Relaxed structures from a DFT study of the gas-phase insertion Ta(CH3)3Cl2 + SiH2 → Ta(SiH2Cl)(CH3)3Cl

They can include metastable forms and fragments. Learned potentials proposed many of the starting structures.

A free molecule (3 C, 2 Cl, 11 H, 1 Si and 1 Ta atoms, singlet), relaxed in ωB97X-D3(BJ):
18
pbc="F F F"
Ta 0.186 -0.125 0.57
C 2.041 0.633 -0.277
H 2.032 1.156 -1.244
H 2.84 -0.125 -0.304
H 2.314 1.373 0.507
C -0.792 1.648 1.291
H -1.878 1.631 1.1
H -0.387 2.561 0.824
H -0.624 1.702 2.382
C -1.443 -1.554 0.381
H -1.103 -2.601 0.44
H -1.992 -1.333 1.322
H -2.157 -1.473 -0.451
Cl 1.181 -1.176 2.344
Si 0.189 -0.856 -1.851
H -0.737 -1.84 -2.475
H 1.256 -0.585 -2.852
Cl -0.927 0.965 -1.707

The reactants' complex (3 C, 2 Cl, 11 H, 1 Si and 1 Ta atoms, singlet), relaxed in ωB97X-D3(BJ):
18
pbc="F F F"
Ta 0.458 0.299 0.06
C 0.787 -0.856 1.842
H -0.141 -1.401 2.094
H 1.583 -1.594 1.655
H 1.065 -0.239 2.709
C -1.432 -0.045 -0.919
H -1.796 -1.005 -0.505
H -2.18 0.732 -0.714
H -1.334 -0.168 -2.009
C 0.963 -1.473 -1.052
H 0.271 -2.311 -0.877
H 1.984 -1.792 -0.786
H 0.953 -1.233 -2.129
Cl -0.912 1.554 1.802
Cl 2.467 1.255 -0.526
Si -0.704 3.252 0.304
H -2.032 2.905 -0.346
H 0 2.119 -0.604
